Relaxed point defects in AgInS2 (Pna21)

Each is one defect in a periodic cell, named by the atoms that it adds and removes. Nearby atoms may have rearranged, and its site needn't be the most stable one. Unless it was free, the lattice is the bulk crystal's, which may come from another functional.

Pd in place of one In atom (Ag12In11PdS24, charge +3), relaxed in r2SCAN:
48
Lattice="-7.0493 0 6.7441 0 -8.2986 6.7441 7.0493 8.2986 6.7441" pbc="T T T"
S 0.592 1.077 2.632
Ag -0.605 -1 3.552
S 0.019 -5.229 5.709
S 2.859 1.046 5.791
S -4.055 0.907 5.886
S -0.519 -0.918 6.036
S 2.907 5.163 6.052
In -2.907 -1.105 6.781
Ag 0.442 1.309 6.787
Ag 4.188 2.986 6.787
Pd 0.551 -2.479 7.322
S -6.612 -3.067 9.189
S 3.996 -0.999 9.155
S -2.877 3.067 9.19
S -3.025 -1.1 9.291
S 0.636 1.1 9.319
S 4.189 3.075 9.328
S 0.509 5.222 9.255
S 4.098 7.251 9.289
S -2.937 -5.2 9.478
S 0.773 -3.127 9.466
Ag -0.54 -1.116 9.964
In -4.044 1.032 10.038
In -4.072 -7.337 10.146
Ag -4.328 -3.218 10.136
In 2.983 1.06 10.135
In -0.522 3.144 10.094
Ag 2.898 5.131 10.11
In -0.547 -5.16 10.168
Ag 3.135 -3.289 10.328
S -0.473 -0.96 12.541
S -0.766 -4.982 12.646
S 3.224 0.983 12.594
S -0.492 3.139 12.584
S -5.531 -3.881 12.669
S 2.981 5.185 12.655
S -0.613 7.192 12.661
Ag -3.24 -5.138 13.412
Ag 0.845 1.111 13.431
In 0.618 5.193 13.429
In 0.525 -3.05 13.536
Ag -6.453 -7.459 13.602
In 4.125 -1.108 13.559
In -2.509 -0.288 13.646
Ag 3.668 3.099 13.774
S 0.66 0.981 15.963
In -0.465 3.044 16.669
Ag -0.704 -1.017 16.892

Pd in place of one In atom (Ag12In11PdS24, charge -3), loosely relaxed in r2SCAN:
48
Lattice="-7.0493 0 6.7441 0 -8.2986 6.7441 7.0493 8.2986 6.7441" pbc="T T T"
S 0.59 1.126 2.588
Ag -0.636 -0.961 3.501
S -0.299 -4.795 5.837
S -4.104 0.84 5.885
S 3.074 1.084 5.863
S -0.404 3.143 5.88
S -0.502 -0.999 5.997
S 2.821 5.283 6
Pd 1.192 -2.619 6.39
Ag 0.47 -6.99 6.762
In -2.794 -1.105 6.776
Ag 4.113 3.205 6.81
Ag 0.645 1.048 6.908
S 0.479 -3.123 8.879
S -6.597 -3.093 9.198
S 4.013 7.276 9.247
S -2.867 -5.27 9.284
S -3.012 -0.986 9.27
S 4.011 -0.999 9.254
S 0.499 5.159 9.265
S -2.943 3.134 9.415
S 4.147 3.069 9.369
S 0.569 1.032 9.462
In -0.47 -4.991 10.105
Ag -4.2 -3.145 10.124
In -4.12 1.041 10.135
In 2.957 1.027 10.144
In -4.048 -7.235 10.167
Ag 2.601 -3.007 10.19
In -0.584 3.11 10.155
In 6.525 3.13 10.223
Ag 2.89 5.16 10.242
Ag -0.554 -1.38 10.335
S -3.769 -3.507 12.557
S 3 1.041 12.643
S -0.516 3.215 12.64
S -0.611 7.318 12.73
S -0.856 -1.012 12.822
S 2.968 5.146 12.782
In 0.394 -2.994 13.491
In -3.582 -1.245 13.503
In 4.069 -1.022 13.51
Ag 0.541 0.979 13.476
Ag 4.503 2.957 13.481
In 0.604 5.264 13.489
Ag -2.761 -5.537 13.656
S 0.642 1.1 16.072
Ag -0.635 -0.991 16.89

Pd in place of one In atom (Ag12In11PdS24, charge -2, atomic moments summing to 0.8 μB), loosely relaxed in r2SCAN:
48
Lattice="-7.0493 0 6.7441 0 -8.2986 6.7441 7.0493 8.2986 6.7441" pbc="T T T"
S 0.584 1.01 2.625
Ag -0.684 -1.159 3.261
S -0.705 -1.029 5.768
S -4.118 1.017 5.896
S 3.044 1.005 5.867
S -0.409 -4.832 5.992
S -0.538 3.063 5.983
S 2.919 5.213 5.994
In -2.942 -1.041 6.709
Ag 0.498 -7.028 6.804
Ag 0.614 0.841 6.766
Ag 4.18 3.087 6.807
Pd 0.055 -2.697 7.195
S -6.491 -3.203 9.213
S -3.057 -1.028 9.216
S 4.08 -0.986 9.214
S 0.478 5.149 9.202
S 3.934 7.314 9.219
S 0.657 -3.365 9.35
S 0.622 1.011 9.345
S -2.887 3.018 9.267
S -2.928 -5.205 9.383
S 4.151 3.09 9.356
Ag -0.586 -1.287 9.857
In -4.099 1.021 10.124
In 2.988 1.032 10.107
In -0.557 3.063 10.077
In -4.127 -7.223 10.171
In -0.574 -5.25 10.225
Ag 3.047 -3.152 10.174
Ag 2.858 5.158 10.181
In 6.482 3.156 10.33
Ag -4.141 -3.096 10.405
S -0.603 -1.079 12.595
S 2.997 1.038 12.604
S -0.498 3.151 12.564
S 2.892 5.193 12.72
S -0.614 7.288 12.766
S -4.407 -2.978 12.878
Ag -3.031 -4.985 13.347
In 0.518 -3.115 13.443
In -2.979 -1.139 13.425
In 4.052 -1.013 13.487
Ag 0.563 0.996 13.55
Ag 4.299 3.081 13.543
In 0.548 5.201 13.501
S 0.57 1.114 16.113
Ag -0.598 -1.033 16.953

Pd in place of one In atom (Ag12In11PdS24, atomic moments summing to 2.4 μB), relaxed in r2SCAN:
48
Lattice="-7.0493 0 6.7441 0 -8.2986 6.7441 7.0493 8.2986 6.7441" pbc="T T T"
S 0.587 1.052 2.606
Ag -0.656 -1.046 3.493
S -0.463 -5.072 5.924
S -4.026 1.01 5.891
S 3 0.996 5.869
S -0.524 3.138 5.856
S -0.607 -1.134 6.01
S 2.898 5.213 5.974
Pd 0.566 -3.071 6.732
Ag 0.568 0.986 6.73
In -2.96 -1.053 6.773
Ag 4.141 3.092 6.814
S 0.495 -3.141 9.125
S 4.011 -1.019 9.236
S 4.01 7.294 9.25
S -2.929 -5.203 9.335
S -6.576 -3.134 9.25
S -3.034 -1.01 9.262
S 0.583 1.055 9.329
S -2.936 3.093 9.323
S 0.486 5.151 9.251
S 4.126 3.085 9.364
In -4.087 -7.248 10.145
In -0.551 -5.159 10.091
In -4.1 1.048 10.123
In 2.945 1.032 10.106
In -0.583 3.094 10.13
Ag -4.183 -3.125 10.201
Ag 2.806 -3.128 10.175
Ag -0.608 -1.116 10.159
In 6.48 3.112 10.189
Ag 2.871 5.177 10.198
S 3.011 1.007 12.604
S -0.52 3.146 12.615
S -4.233 -3.097 12.726
S -0.631 -1.074 12.712
S 2.901 5.204 12.743
S -0.616 7.255 12.725
Ag -6.453 -7.199 13.515
Ag -2.916 -5.101 13.475
In 0.541 -3.113 13.517
In -3.008 -1.08 13.489
In 4.073 -1.041 13.509
Ag 0.613 1.024 13.531
Ag 4.205 3.083 13.501
In 0.542 5.198 13.518
S 0.602 1.08 16.1
Ag -0.644 -1.032 16.913

Pd in place of one In atom (Ag12In11PdS24, charge +2, atomic moments summing to 0.8 μB), relaxed in r2SCAN:
48
Lattice="-7.0493 0 6.7441 0 -8.2986 6.7441 7.0493 8.2986 6.7441" pbc="T T T"
S 0.598 1.046 2.576
Ag -0.63 -1.065 3.455
S -3.998 1.011 5.907
S 2.986 1.015 5.852
S -0.581 3.123 5.886
S -0.442 -5.035 5.981
S -0.528 -1.17 5.968
S 2.896 5.203 5.965
Pd 0.562 -3.064 6.746
Ag 0.574 0.991 6.701
In -2.937 -1.073 6.786
Ag 4.143 3.091 6.815
S 0.519 -3.171 9.117
S -6.54 -3.126 9.237
S 4.004 -1.033 9.233
S -2.924 -5.204 9.322
S -2.974 -1.026 9.275
S 0.589 1.047 9.301
S -2.943 3.095 9.281
S 0.498 5.145 9.271
S 4.04 7.284 9.26
S 4.146 3.086 9.369
In -4.079 -7.266 10.142
In -0.561 -5.198 10.113
Ag -0.546 -1.123 10.143
In -4.087 1.044 10.092
In 2.95 1.034 10.104
In -0.591 3.088 10.127
Ag -4.168 -3.146 10.167
Ag 2.82 -3.144 10.174
In 6.498 3.123 10.173
Ag 2.885 5.174 10.174
S 3.019 1.007 12.618
S -0.524 3.135 12.621
S -4.309 -3.061 12.676
S -0.631 -1.091 12.7
S 2.941 5.192 12.724
S -0.597 7.266 12.698
Ag -2.973 -5.024 13.427
Ag -6.44 -7.199 13.459
In 0.551 -3.126 13.546
In 4.094 -1.055 13.513
In -3.002 -1.038 13.496
Ag 0.618 1.003 13.509
Ag 4.217 3.063 13.467
In 0.564 5.199 13.488
S 0.609 1.083 16.103
Ag -0.646 -1.029 16.876

Fe in place of one In atom (Ag12FeIn11S24, charge -1, atomic moments summing to 3.7 μB), loosely relaxed in r2SCAN:
48
Lattice="-7.0493 0 6.7441 0 -8.2986 6.7441 7.0493 8.2986 6.7441" pbc="T T T"
S 0.595 1.044 2.612
Ag -0.631 -1.061 3.511
S -0.413 -4.99 5.908
S -4.019 0.976 5.877
S 3.027 1.009 5.857
S -0.52 3.135 5.858
S -0.56 -1.188 6.033
S 2.904 5.227 5.955
Fe 0.571 -3.078 6.742
Ag 0.59 0.976 6.734
In -2.901 -1.064 6.754
Ag 4.162 3.112 6.794
S 0.469 -3.168 9.061
S -6.555 -3.14 9.226
S 4.028 -1.002 9.224
S 0.504 5.148 9.234
S 4.035 7.293 9.233
S -2.914 -5.211 9.347
S -3.024 -1.007 9.25
S 0.597 1.055 9.333
S -2.933 3.106 9.333
S 4.158 3.083 9.351
In -4.07 -7.254 10.14
In -0.525 -5.154 10.093
Ag 2.766 -3.079 10.141
Ag -0.582 -1.134 10.144
In -4.089 1.045 10.111
In 2.963 1.044 10.105
In -0.578 3.094 10.112
Ag -4.169 -3.117 10.222
In 6.516 3.114 10.212
Ag 2.897 5.176 10.181
S 3.032 1.016 12.598
S -0.496 3.154 12.598
S -0.632 -1.071 12.708
S 2.919 5.201 12.729
S -0.595 7.267 12.72
S -4.281 -3.076 12.765
Ag -6.444 -7.15 13.532
Ag -2.953 -5.111 13.478
In 0.539 -3.114 13.492
In -3.022 -1.095 13.464
In 4.091 -1.035 13.491
Ag 0.627 1.025 13.526
Ag 4.26 3.097 13.521
In 0.566 5.207 13.505
S 0.62 1.072 16.089
Ag -0.634 -1.036 16.907

Fe in place of one In atom (Ag12FeIn11S24, charge +1, atomic moments summing to 3.7 μB), loosely relaxed in r2SCAN:
48
Lattice="-7.0493 0 6.7441 0 -8.2986 6.7441 7.0493 8.2986 6.7441" pbc="T T T"
S 0.599 1.033 2.61
Ag -0.624 -1.086 3.524
S -0.565 3.152 5.85
S -0.393 -5.011 5.926
S -3.986 0.98 5.894
S 3.008 1.043 5.853
S 2.891 5.225 5.951
S -0.515 -1.22 6.061
Ag 0.598 1.02 6.718
Fe 0.544 -3.114 6.752
In -2.921 -1.086 6.787
Ag 4.164 3.133 6.816
S 0.492 -3.179 9.024
S -6.526 -3.133 9.228
S 4.003 -1.003 9.233
S 0.493 5.159 9.243
S 4.066 7.29 9.25
S -2.92 -5.195 9.336
S -2.99 -1.021 9.276
S 0.587 1.067 9.314
S -2.947 3.112 9.296
S 4.158 3.095 9.374
In -4.061 -7.269 10.139
In -0.544 -5.191 10.092
Ag 2.8 -3.098 10.144
Ag -0.542 -1.118 10.121
In -4.075 1.054 10.106
In 2.946 1.055 10.125
In -0.588 3.111 10.125
Ag -4.17 -3.139 10.215
In 6.515 3.114 10.157
Ag 2.875 5.189 10.159
S 3.03 1.01 12.624
S -0.499 3.139 12.61
S -0.664 -1.085 12.684
S 2.948 5.196 12.712
S -0.577 7.265 12.718
S -4.356 -3.04 12.755
Ag -2.97 -5.064 13.448
Ag -6.409 -7.185 13.522
In 0.539 -3.104 13.513
In -3.028 -1.028 13.494
In 4.107 -1.048 13.498
Ag 0.615 0.998 13.53
Ag 4.241 3.091 13.505
In 0.577 5.195 13.484
S 0.626 1.069 16.108
Ag -0.654 -1.035 16.904

Fe in place of one In atom (Ag12FeIn11S24, charge +3, atomic moments summing to 2.1 μB), relaxed in r2SCAN:
48
Lattice="-7.0493 0 6.7441 0 -8.2986 6.7441 7.0493 8.2986 6.7441" pbc="T T T"
S 0.589 1.045 2.586
Ag -0.629 -1.057 3.505
S -0.42 -4.997 5.947
S -3.992 0.998 5.905
S 3.003 1.018 5.878
S -0.572 3.117 5.864
S 2.914 5.226 5.936
S -0.507 -1.227 6.043
Ag 0.602 0.994 6.71
Fe 0.56 -3.108 6.763
In -2.916 -1.075 6.793
Ag 4.141 3.133 6.781
S 0.529 -3.164 9.047
S -6.535 -3.109 9.244
S -2.929 -5.181 9.321
S -2.982 -1.031 9.286
S 4.032 -1.016 9.256
S 0.592 1.048 9.311
S -2.947 3.106 9.3
S 4.129 3.098 9.347
S 0.52 5.155 9.255
S 4.056 7.296 9.274
In -0.559 -5.182 10.097
Ag 2.819 -3.121 10.124
Ag -0.556 -1.13 10.108
In -4.093 1.043 10.114
In 2.941 1.042 10.146
In -0.593 3.088 10.137
Ag 2.896 5.18 10.141
In -4.081 -7.242 10.151
Ag -4.178 -3.139 10.214
In 6.495 3.143 10.169
S -0.525 3.134 12.64
S -0.628 -1.084 12.681
S 3.012 1.021 12.651
S 2.95 5.201 12.698
S -0.574 7.287 12.694
S -4.336 -3.056 12.751
Ag -6.414 -7.17 13.489
Ag -2.966 -5.065 13.454
In 0.553 -3.129 13.498
In -2.995 -1.054 13.503
In 4.115 -1.041 13.518
Ag 0.607 1.013 13.521
Ag 4.228 3.097 13.475
In 0.574 5.214 13.493
S 0.594 1.084 16.114
Ag -0.63 -1.058 16.875

Fe in place of one In atom (Ag12FeIn11S24, charge -3, atomic moments summing to 2.3 μB), relaxed in r2SCAN:
48
Lattice="-7.0493 0 6.7441 0 -8.2986 6.7441 7.0493 8.2986 6.7441" pbc="T T T"
S 0.559 1.085 2.635
Ag -0.641 -1.033 3.493
S -0.389 -5.044 5.907
S -4.03 1.009 5.885
S 3.022 0.998 5.865
S -0.536 3.127 5.914
S -0.552 -1.146 6.008
S 2.944 5.198 5.953
Fe 0.508 -3.073 6.697
In -2.879 -1.028 6.749
Ag 0.607 0.979 6.776
Ag 4.177 3.08 6.789
S 0.516 -3.179 8.998
S -6.573 -3.138 9.235
S 4.02 -1.02 9.196
S 0.509 5.152 9.241
S 4.021 7.286 9.247
S -2.957 -5.196 9.344
S -3.031 -0.994 9.253
S -2.956 3.114 9.333
S 4.134 3.08 9.337
S 0.577 1.036 9.357
In -4.092 -7.251 10.144
In -0.56 -5.073 10.129
Ag -0.565 -1.216 10.126
In 2.958 1.015 10.108
In -4.122 1.054 10.126
In -0.594 3.091 10.099
Ag -4.168 -3.096 10.244
Ag 2.754 -3.08 10.16
In 6.487 3.1 10.219
Ag 2.896 5.16 10.192
S 3.073 1.037 12.611
S -0.479 3.145 12.596
S -0.542 -1.053 12.68
S 2.945 5.209 12.74
S -0.556 7.256 12.707
S -4.363 -3.078 12.753
In -2.979 -1.156 13.404
Ag -2.979 -5.044 13.472
In 0.572 -3.115 13.484
In 4.112 -1.042 13.492
Ag 0.675 1.035 13.529
Ag 4.306 3.124 13.532
In 0.585 5.196 13.511
Ag -6.442 -7.178 13.562
S 0.596 1.058 16.084
Ag -0.676 -1.05 16.893

Fe in place of one In atom (Ag12FeIn11S24, charge -2, atomic moments summing to 2.9 μB), loosely relaxed in r2SCAN:
48
Lattice="-7.0493 0 6.7441 0 -8.2986 6.7441 7.0493 8.2986 6.7441" pbc="T T T"
S 0.575 1.073 2.632
Ag -0.631 -1.05 3.499
S -0.371 -5.018 5.937
S -4.023 0.993 5.874
S 3.025 1 5.864
S -0.535 3.14 5.907
S -0.556 -1.168 6.017
S 2.93 5.216 5.97
Fe 0.516 -3.08 6.717
Ag 0.594 0.977 6.749
In -2.879 -1.039 6.75
Ag 4.173 3.085 6.789
S 0.527 -3.188 9.012
S -6.575 -3.151 9.229
S 4.015 -1.003 9.207
S 0.501 5.15 9.239
S 4.027 7.295 9.232
S -2.945 -5.208 9.342
S -3.027 -1.001 9.253
S 0.592 1.042 9.346
S -2.936 3.093 9.332
S 4.133 3.081 9.341
In -4.088 -7.25 10.138
In -0.546 -5.088 10.121
Ag -0.561 -1.203 10.118
In -4.112 1.041 10.127
In 2.964 1.03 10.107
In -0.581 3.085 10.099
Ag -4.177 -3.11 10.238
Ag 2.78 -3.086 10.16
In 6.491 3.097 10.247
Ag 2.896 5.173 10.186
S 3.071 1.042 12.605
S -0.483 3.151 12.587
S -0.55 -1.054 12.677
S 2.922 5.219 12.734
S -0.593 7.252 12.715
S -4.376 -3.068 12.759
In -2.987 -1.152 13.412
Ag -2.991 -5.053 13.463
In 0.554 -3.108 13.489
In 4.093 -1.029 13.491
Ag 0.66 1.038 13.529
Ag 4.301 3.135 13.523
In 0.572 5.2 13.516
Ag -6.436 -7.181 13.552
S 0.605 1.059 16.082
Ag -0.663 -1.038 16.895

Fe in place of one In atom (Ag12FeIn11S24, atomic moments summing to 4.5 μB), loosely relaxed in r2SCAN:
48
Lattice="-7.0493 0 6.7441 0 -8.2986 6.7441 7.0493 8.2986 6.7441" pbc="T T T"
S 0.603 1.045 2.612
Ag -0.63 -1.061 3.519
S -0.539 3.144 5.848
S -0.399 -5.012 5.908
S -4 0.981 5.875
S 3.017 1.02 5.852
S 2.9 5.223 5.953
S -0.545 -1.215 6.052
Ag 0.593 0.995 6.729
Fe 0.545 -3.113 6.756
In -2.926 -1.071 6.768
Ag 4.159 3.12 6.805
S 0.484 -3.177 9.042
S -6.54 -3.129 9.232
S 4.023 -1.004 9.231
S 0.502 5.149 9.238
S 4.045 7.292 9.238
S -2.916 -5.2 9.336
S -3.005 -1.01 9.256
S 0.599 1.064 9.322
S -2.935 3.115 9.319
S 4.157 3.089 9.363
In -4.064 -7.259 10.132
In -0.546 -5.181 10.095
Ag 2.79 -3.081 10.146
Ag -0.563 -1.115 10.134
In 2.958 1.047 10.116
In -4.074 1.052 10.106
In -0.581 3.101 10.122
Ag -4.158 -3.12 10.221
In 6.516 3.125 10.162
Ag 2.888 5.184 10.173
S 3.028 1.015 12.608
S -0.499 3.147 12.607
S -0.645 -1.085 12.696
S 2.928 5.199 12.722
S -0.593 7.263 12.718
S -4.326 -3.046 12.767
Ag -6.423 -7.188 13.533
Ag -2.963 -5.091 13.473
In 0.544 -3.115 13.503
In -3.018 -1.056 13.483
In 4.093 -1.04 13.493
Ag 0.616 1.013 13.53
Ag 4.247 3.092 13.511
In 0.568 5.202 13.498
S 0.618 1.076 16.104
Ag -0.639 -1.043 16.905

Fe in place of one In atom (Ag12FeIn11S24, charge +2, atomic moments summing to 2.9 μB), relaxed in r2SCAN:
48
Lattice="-7.0493 0 6.7441 0 -8.2986 6.7441 7.0493 8.2986 6.7441" pbc="T T T"
S 0.591 1.041 2.6
Ag -0.623 -1.078 3.509
S -0.408 -5.006 5.943
S -3.992 0.995 5.901
S 3.001 1.02 5.859
S -0.569 3.127 5.864
S -0.515 -1.218 6.047
S 2.901 5.221 5.954
Ag 0.604 1.001 6.719
Fe 0.553 -3.109 6.758
In -2.926 -1.08 6.788
Ag 4.146 3.108 6.801
S 0.513 -3.168 9.042
S -6.524 -3.119 9.238
S 4.016 -1.015 9.243
S -2.926 -5.192 9.332
S -2.983 -1.026 9.279
S 0.599 1.055 9.316
S -2.945 3.113 9.299
S 0.506 5.16 9.255
S 4.063 7.294 9.262
S 4.15 3.101 9.366
In -4.074 -7.261 10.146
In -0.554 -5.181 10.101
Ag 2.805 -3.106 10.144
Ag -0.546 -1.119 10.109
In -4.082 1.05 10.102
In 2.957 1.05 10.13
In -0.587 3.098 10.129
Ag -4.161 -3.137 10.207
In 6.508 3.129 10.165
Ag 2.884 5.198 10.154
S 3.018 1.02 12.634
S -0.522 3.133 12.624
S -4.339 -3.046 12.748
S -0.64 -1.09 12.679
S 2.941 5.196 12.714
S -0.586 7.278 12.705
Ag -6.415 -7.179 13.5
Ag -2.97 -5.06 13.451
In 0.546 -3.119 13.515
In -3.003 -1.045 13.5
In 4.1 -1.042 13.505
Ag 0.614 0.998 13.512
Ag 4.239 3.093 13.488
In 0.562 5.207 13.485
S 0.611 1.082 16.105
Ag -0.641 -1.028 16.884

V in place of one In atom (Ag12In11S24V, charge +2), relaxed in r2SCAN:
48
Lattice="-7.0493 0 6.7441 0 -8.2986 6.7441 7.0493 8.2986 6.7441" pbc="T T T"
S 0.627 1.035 2.607
Ag -0.633 -1.047 3.513
S 3.008 1.015 5.846
S -0.367 -4.95 5.941
S -4.001 1.006 5.867
S -0.565 3.148 5.861
S 2.899 5.217 5.949
S -0.527 -1.287 6.089
V 0.538 -3.116 6.748
Ag 0.624 1.027 6.74
In -3.031 -1.074 6.789
Ag 4.149 3.118 6.81
S 0.505 -3.182 8.945
S -6.525 -3.116 9.236
S 4.016 -1.012 9.241
S 4.058 7.289 9.249
S -2.904 -5.186 9.335
S -2.97 -1.031 9.266
S 0.598 1.065 9.312
S -2.948 3.131 9.313
S 0.49 5.155 9.252
S 4.139 3.101 9.373
In 6.507 3.121 10.049
In -4.065 -7.268 10.109
In -0.57 -5.255 10.13
Ag -0.54 -1.084 10.13
In -4.037 1.051 10.101
In 2.951 1.051 10.133
In -0.583 3.11 10.133
Ag 2.866 5.195 10.149
Ag -4.163 -3.132 10.213
Ag 2.823 -3.077 10.158
S 3.037 1.02 12.626
S -0.511 3.137 12.617
S -0.632 -1.11 12.677
S 2.935 5.183 12.696
S -0.587 7.271 12.713
S -4.414 -3.022 12.786
Ag -6.419 -7.209 13.534
Ag -2.964 -5.089 13.496
In 0.565 -3.123 13.533
In -2.959 -0.986 13.519
In 4.1 -1.047 13.496
Ag 0.62 1.007 13.518
Ag 4.227 3.088 13.512
In 0.56 5.197 13.48
S 0.612 1.062 16.105
Ag -0.645 -1.052 16.913

V in place of one In atom (Ag12In11S24V, atomic moments summing to 1.8 μB), relaxed in r2SCAN:
48
Lattice="-7.0493 0 6.7441 0 -8.2986 6.7441 7.0493 8.2986 6.7441" pbc="T T T"
S 0.608 1.046 2.615
Ag -0.636 -1.05 3.478
S -0.398 -5.036 5.901
S -3.998 0.991 5.873
S 3.023 1.016 5.86
S -0.534 3.143 5.857
S -0.578 -1.183 6.027
S 2.904 5.224 5.955
V 0.548 -3.086 6.734
Ag 0.607 1.002 6.736
In -2.957 -1.068 6.771
Ag 4.158 3.121 6.804
S 0.482 -3.19 9.069
S -6.555 -3.13 9.224
S 4.027 -1.006 9.237
S 0.497 5.152 9.239
S 4.032 7.295 9.233
S -2.924 -5.202 9.343
S -3.015 -1.017 9.257
S 0.604 1.059 9.325
S -2.929 3.102 9.327
S 4.148 3.091 9.361
In -4.075 -7.258 10.131
In -0.557 -5.191 10.106
Ag 2.807 -3.094 10.148
Ag -0.578 -1.105 10.131
In -4.072 1.045 10.117
In 2.963 1.045 10.117
In -0.573 3.096 10.119
Ag -4.185 -3.126 10.21
In 6.507 3.12 10.155
Ag 2.884 5.187 10.171
S 3.04 1.024 12.609
S -0.501 3.143 12.603
S -0.628 -1.08 12.695
S 2.92 5.195 12.72
S -0.593 7.265 12.72
S -4.291 -3.045 12.763
Ag -6.411 -7.2 13.542
Ag -2.948 -5.112 13.496
In 0.55 -3.114 13.504
In -2.989 -1.048 13.493
In 4.092 -1.039 13.491
Ag 0.635 1.021 13.523
Ag 4.247 3.1 13.524
In 0.559 5.199 13.491
S 0.613 1.075 16.095
Ag -0.633 -1.036 16.911

V in place of one In atom (Ag12In11S24V, charge -2, atomic moments summing to 3.1 μB), relaxed in r2SCAN:
48
Lattice="-7.0493 0 6.7441 0 -8.2986 6.7441 7.0493 8.2986 6.7441" pbc="T T T"
S 0.57 1.05 2.629
Ag -0.632 -1.059 3.517
S -0.499 -5.205 5.847
S 3.026 1.012 5.846
S -3.989 1.016 5.884
S -0.532 3.151 5.868
S -0.537 -1.122 6.042
S 2.931 5.209 5.965
V 0.505 -3.193 6.663
In -2.88 -1.033 6.742
Ag 0.616 1.027 6.766
Ag 4.177 3.089 6.79
S 0.513 -3.132 9.047
S -6.572 -3.155 9.241
S -3.023 -1.008 9.234
S 4.019 -1.015 9.221
S 0.501 5.161 9.245
S 0.575 1.041 9.344
S -2.951 3.116 9.325
S 4.102 3.091 9.332
S 4.04 7.29 9.255
S -2.931 -5.177 9.373
In -4.073 -7.243 10.139
In -0.521 -5.103 10.096
Ag -0.601 -1.152 10.138
In -4.104 1.046 10.099
In 2.943 1.026 10.114
In -0.591 3.094 10.101
In 6.462 3.068 10.139
Ag -4.18 -3.088 10.221
Ag 2.782 -3.094 10.172
Ag 2.889 5.183 10.185
S 3.049 1.016 12.61
S -0.484 3.149 12.6
S -0.566 -1.046 12.688
S 2.936 5.225 12.733
S -0.583 7.251 12.715
S -4.265 -3.005 12.752
Ag -2.953 -5.04 13.48
In 0.563 -3.111 13.496
In -2.951 -1.063 13.462
In 4.1 -1.043 13.509
Ag 0.66 1.046 13.539
In 0.574 5.203 13.508
Ag -6.38 -7.233 13.571
Ag 4.212 3.114 13.571
S 0.614 1.039 16.088
Ag -0.665 -1.05 16.908

V in place of one In atom (Ag12In11S24V, charge -4), loosely relaxed in r2SCAN:
48
Lattice="-7.0493 0 6.7441 0 -8.2986 6.7441 7.0493 8.2986 6.7441" pbc="T T T"
S 0.549 1.491 2.689
Ag -0.66 -0.714 3.096
S 0.249 -0.974 5.461
S -0.537 -4.898 5.933
S -3.996 0.702 5.925
S 3.204 0.881 6.009
S 2.925 5.146 5.98
S -0.573 3.084 6.226
V 0.609 -2.896 6.385
In -2.466 -1.459 6.797
Ag 0.826 1.093 6.887
Ag 4.076 3.043 6.893
S 0.828 -2.712 8.513
S -6.776 -3.124 9.152
S 3.996 -0.956 9.247
S 3.924 7.268 9.232
S -3.016 -5.321 9.343
S 0.402 5.197 9.325
S -3.195 -1.039 9.393
S 0.496 0.979 9.434
S -3.025 3.009 9.411
S 4.049 3.065 9.432
Ag -4.317 -3.233 9.992
Ag 2.872 -3.086 10.119
In -0.652 3.066 10.068
Ag -0.82 -1.554 10.204
In 2.872 0.977 10.183
In 6.413 3.133 10.219
Ag 2.814 5.18 10.217
In -4.146 -7.27 10.256
In -0.667 -4.503 10.323
In -4.256 0.969 10.326
S -4.496 -3.552 12.506
S -0.165 -0.997 12.608
S -0.636 3.117 12.571
S 3.031 1.049 12.669
S 2.714 5.084 12.709
S -0.644 7.359 12.856
In -2.776 -1.518 13.329
In 0.422 5.179 13.425
In 4.005 -1.057 13.486
Ag -3.082 -5.378 13.575
In 0.538 -3.123 13.571
Ag 4.154 3.154 13.572
Ag -6.2 -6.877 13.661
Ag 0.612 1.167 13.65
S 0.517 1.077 16.182
Ag -0.78 -0.997 17.066

V in place of one In atom (Ag12In11S24V, charge -3, atomic moments summing to 2.5 μB), loosely relaxed in r2SCAN:
48
Lattice="-7.0493 0 6.7441 0 -8.2986 6.7441 7.0493 8.2986 6.7441" pbc="T T T"
S 0.65 1.047 2.64
Ag -0.653 -1.05 3.447
S 3.206 0.657 5.898
S -3.99 1.103 5.9
S -0.623 -5.038 5.966
S -0.619 -1.153 5.958
S -0.416 3.12 6.003
S 3.132 5.087 6.136
Ag 0.827 0.908 6.644
In -2.934 -0.978 6.701
Ag 4.194 2.755 6.807
V 0.377 -3.139 6.884
Ag -2.938 -4.959 6.969
S -6.633 -3.145 9.157
S -3.006 -0.981 9.178
S 0.58 1.143 9.243
S 0.491 5.253 9.182
S 4.003 7.369 9.228
S 0.558 -3.278 9.277
S 3.844 -0.964 9.286
S -2.949 3.087 9.329
S 4.067 3.066 9.35
S -2.895 -5.161 9.478
Ag -0.622 -1.126 9.998
In -0.57 3.171 10.017
Ag -4.222 -2.959 10.143
Ag 2.887 5.212 10.126
In -4.113 -7.203 10.172
In -4.036 1.032 10.249
In 2.87 1.035 10.232
In 6.413 3.149 10.244
In -0.519 -5.229 10.258
Ag 2.913 -3.078 10.319
S 0.127 -0.891 12.384
S -4.686 -3.272 12.533
S -0.465 3.197 12.517
S 3.136 1.17 12.706
S 2.844 5.312 12.689
S -0.618 7.377 12.69
In 0.672 -3.007 13.396
In 0.464 5.289 13.442
Ag -2.915 -4.812 13.491
In -2.55 -1.773 13.451
In 4.05 -0.987 13.458
Ag -6.382 -7.051 13.56
Ag 0.678 1.218 13.674
S 0.576 1.098 16.163
Ag -0.856 -1.04 16.825
